Relaxed structures from a DFT study of AlH3 adsorbed on Al-terminated RuAl(100)

They can include metastable forms and reference structures, such as a clean host or a free molecule. Learned potentials proposed many of the starting structures, and made any amorphous part.

A slab (Al49H3Ru36), relaxed in rev-vdW-DF2 with the first 48 atoms held:
88
Lattice="10.7907 0 0 -4.1503 9.9606 0 0 0 25" pbc="T T F"
Al 0 0 6
Al 4.15 0.83 6
Al 8.3 1.66 6
Al 1.66 2.49 6
Al 5.81 3.32 6
Al -0.83 4.15 6
Al 3.32 4.98 6
Al 7.471 5.81 6
Al 0.83 6.64 6
Al 4.98 7.471 6
Al -1.66 8.3 6
Al 2.49 9.131 6
Ru 2.075 0.415 7.496
Ru 6.225 1.245 7.496
Ru -0.415 2.075 7.496
Ru 3.735 2.905 7.496
Ru 7.886 3.735 7.496
Ru 1.245 4.565 7.496
Ru 5.395 5.395 7.496
Ru -1.245 6.225 7.496
Ru 2.905 7.056 7.496
Ru 7.055 7.886 7.496
Ru 0.415 8.716 7.496
Ru 4.565 9.546 7.496
Al 0 0 8.993
Al 4.15 0.83 8.993
Al 8.3 1.66 8.993
Al 1.66 2.49 8.993
Al 5.81 3.32 8.993
Al -0.83 4.15 8.993
Al 3.32 4.98 8.993
Al 7.471 5.81 8.993
Al 0.83 6.64 8.993
Al 4.98 7.471 8.993
Al -1.66 8.3 8.993
Al 2.49 9.131 8.993
Ru 2.075 0.415 10.489
Ru 6.225 1.245 10.489
Ru -0.415 2.075 10.489
Ru 3.735 2.905 10.489
Ru 7.886 3.735 10.489
Ru 1.245 4.565 10.489
Ru 5.395 5.395 10.489
Ru -1.245 6.225 10.489
Ru 2.905 7.056 10.489
Ru 7.055 7.886 10.489
Ru 0.415 8.716 10.489
Ru 4.565 9.546 10.489
Al 4.147 0.862 11.985
Al 8.29 1.659 11.958
Al 1.69 2.499 11.985
Al 5.784 3.318 12.005
Al -0.824 4.156 11.961
Al 3.329 4.956 12.005
Al 7.465 5.806 11.964
Al 0.833 6.63 11.958
Al 4.978 7.463 11.964
Al -1.661 8.297 11.955
Al 2.493 9.138 11.961
Al 6.638 9.959 11.955
Ru 2.073 0.413 13.502
Ru 6.22 1.26 13.519
Ru -0.431 2.069 13.492
Ru 7.899 3.737 13.519
Ru 1.26 4.566 13.519
Ru 5.387 5.383 13.523
Ru -1.247 6.228 13.522
Ru 2.901 7.069 13.518
Ru 7.058 7.89 13.498
Ru 0.415 8.698 13.492
Ru 4.569 9.545 13.522
Ru 3.744 2.919 13.852
Al 4.166 0.722 14.797
Al 8.293 1.652 14.782
Al 1.554 2.464 14.797
Al -0.815 4.155 14.774
Al 7.454 5.82 14.774
Al 0.825 6.631 14.782
Al 4.995 7.459 14.773
Al -1.668 8.304 14.782
Al 2.489 9.147 14.774
Al -4.145 9.955 14.782
Al 5.959 3.357 14.93
Al 3.297 5.132 14.93
Al 3.883 3.129 16.464
H 5.594 3.363 16.679
H 3.442 4.8 16.678
H 3.31 2.272 17.69

A slab (Al49H3Ru36), relaxed in rev-vdW-DF2 with the first 48 atoms held:
88
Lattice="10.7907 0 0 -4.1503 9.9606 0 0 0 25" pbc="T T F"
Al 0 0 6
Al 4.15 0.83 6
Al 8.3 1.66 6
Al 1.66 2.49 6
Al 5.81 3.32 6
Al -0.83 4.15 6
Al 3.32 4.98 6
Al 7.471 5.81 6
Al 0.83 6.64 6
Al 4.98 7.471 6
Al -1.66 8.3 6
Al 2.49 9.131 6
Ru 2.075 0.415 7.496
Ru 6.225 1.245 7.496
Ru -0.415 2.075 7.496
Ru 3.735 2.905 7.496
Ru 7.886 3.735 7.496
Ru 1.245 4.565 7.496
Ru 5.395 5.395 7.496
Ru -1.245 6.225 7.496
Ru 2.905 7.056 7.496
Ru 7.055 7.886 7.496
Ru 0.415 8.716 7.496
Ru 4.565 9.546 7.496
Al 0 0 8.993
Al 4.15 0.83 8.993
Al 8.3 1.66 8.993
Al 1.66 2.49 8.993
Al 5.81 3.32 8.993
Al -0.83 4.15 8.993
Al 3.32 4.98 8.993
Al 7.471 5.81 8.993
Al 0.83 6.64 8.993
Al 4.98 7.471 8.993
Al -1.66 8.3 8.993
Al 2.49 9.131 8.993
Ru 2.075 0.415 10.489
Ru 6.225 1.245 10.489
Ru -0.415 2.075 10.489
Ru 3.735 2.905 10.489
Ru 7.886 3.735 10.489
Ru 1.245 4.565 10.489
Ru 5.395 5.395 10.489
Ru -1.245 6.225 10.489
Ru 2.905 7.056 10.489
Ru 7.055 7.886 10.489
Ru 0.415 8.716 10.489
Ru 4.565 9.546 10.489
Al 0 0.005 11.965
Al 4.153 0.826 11.96
Al 8.308 1.664 11.967
Al 1.65 2.512 11.996
Al 5.809 3.316 11.962
Al -0.809 4.154 12.001
Al 3.294 4.976 11.99
Al 7.485 5.812 11.963
Al 0.83 6.617 11.997
Al 4.976 7.471 11.96
Al -1.661 8.295 11.967
Al 2.489 9.134 11.96
Ru 2.078 0.41 13.515
Ru 6.23 1.243 13.525
Ru -0.406 2.084 13.53
Ru 3.724 2.896 13.501
Ru 7.877 3.735 13.523
Ru 5.405 5.399 13.497
Ru -1.232 6.221 13.528
Ru 2.89 7.058 13.504
Ru 7.044 7.884 13.523
Ru 0.416 8.724 13.52
Ru 4.563 9.542 13.509
Ru 1.238 4.563 13.695
Al 10.782 0.006 14.774
Al 4.154 0.841 14.784
Al 8.316 1.657 14.781
Al 5.789 3.319 14.775
Al 3.399 4.995 14.848
Al 7.486 5.815 14.78
Al 4.956 7.464 14.78
Al -1.666 8.291 14.771
Al 2.497 9.123 14.789
Al 1.681 2.391 14.918
Al -0.929 4.13 14.905
Al 0.812 6.739 14.918
Al 1.193 4.555 16.343
H -0.482 4.219 16.648
H 1.572 2.841 16.659
H 0.884 6.28 16.659

A slab (Al49H3Ru36), relaxed in rev-vdW-DF2 with the first 48 atoms held:
88
Lattice="10.7907 0 0 -4.1503 9.9606 0 0 0 25" pbc="T T F"
Al 0 0 6
Al 4.15 0.83 6
Al 8.3 1.66 6
Al 1.66 2.49 6
Al 5.81 3.32 6
Al -0.83 4.15 6
Al 3.32 4.98 6
Al 7.471 5.81 6
Al 0.83 6.64 6
Al 4.98 7.471 6
Al -1.66 8.3 6
Al 2.49 9.131 6
Ru 2.075 0.415 7.496
Ru 6.225 1.245 7.496
Ru -0.415 2.075 7.496
Ru 3.735 2.905 7.496
Ru 7.886 3.735 7.496
Ru 1.245 4.565 7.496
Ru 5.395 5.395 7.496
Ru -1.245 6.225 7.496
Ru 2.905 7.056 7.496
Ru 7.055 7.886 7.496
Ru 0.415 8.716 7.496
Ru 4.565 9.546 7.496
Al 0 0 8.993
Al 4.15 0.83 8.993
Al 8.3 1.66 8.993
Al 1.66 2.49 8.993
Al 5.81 3.32 8.993
Al -0.83 4.15 8.993
Al 3.32 4.98 8.993
Al 7.471 5.81 8.993
Al 0.83 6.64 8.993
Al 4.98 7.471 8.993
Al -1.66 8.3 8.993
Al 2.49 9.131 8.993
Ru 2.075 0.415 10.489
Ru 6.225 1.245 10.489
Ru -0.415 2.075 10.489
Ru 3.735 2.905 10.489
Ru 7.886 3.735 10.489
Ru 1.245 4.565 10.489
Ru 5.395 5.395 10.489
Ru -1.245 6.225 10.489
Ru 2.905 7.056 10.489
Ru 7.055 7.886 10.489
Ru 0.415 8.716 10.489
Ru 4.565 9.546 10.489
Al 0.002 0.005 11.961
Al 4.161 0.808 11.996
Al 8.293 1.657 11.967
Al 1.657 2.494 11.96
Al 5.81 3.315 11.965
Al -0.828 4.146 11.96
Al 3.321 4.986 11.967
Al 7.475 5.809 11.96
Al 0.83 6.664 11.997
Al 4.966 7.468 11.963
Al -1.633 8.305 11.989
Al 2.469 9.127 12.001
Ru 2.087 0.424 13.5
Ru 6.216 1.237 13.531
Ru -0.42 2.077 13.524
Ru 3.733 2.91 13.516
Ru 7.888 3.739 13.508
Ru 1.244 4.557 13.521
Ru 5.407 5.397 13.522
Ru -1.23 6.223 13.504
Ru 2.892 7.059 13.528
Ru 7.045 7.882 13.495
Ru 4.575 9.546 13.521
Ru 0.422 8.718 13.698
Al 0.022 0.002 14.774
Al 8.286 1.663 14.781
Al 1.656 2.479 14.784
Al 5.819 3.314 14.775
Al -0.838 4.157 14.789
Al 3.326 4.99 14.772
Al 7.495 5.816 14.779
Al 4.965 7.465 14.78
Al -1.74 8.286 14.843
Al 4.128 0.93 14.919
Al 0.847 6.54 14.918
Al 2.594 9.151 14.903
Al 0.476 8.728 16.34
H 2.149 9.064 16.647
H 4.236 0.473 16.665
H 0.771 7.006 16.665
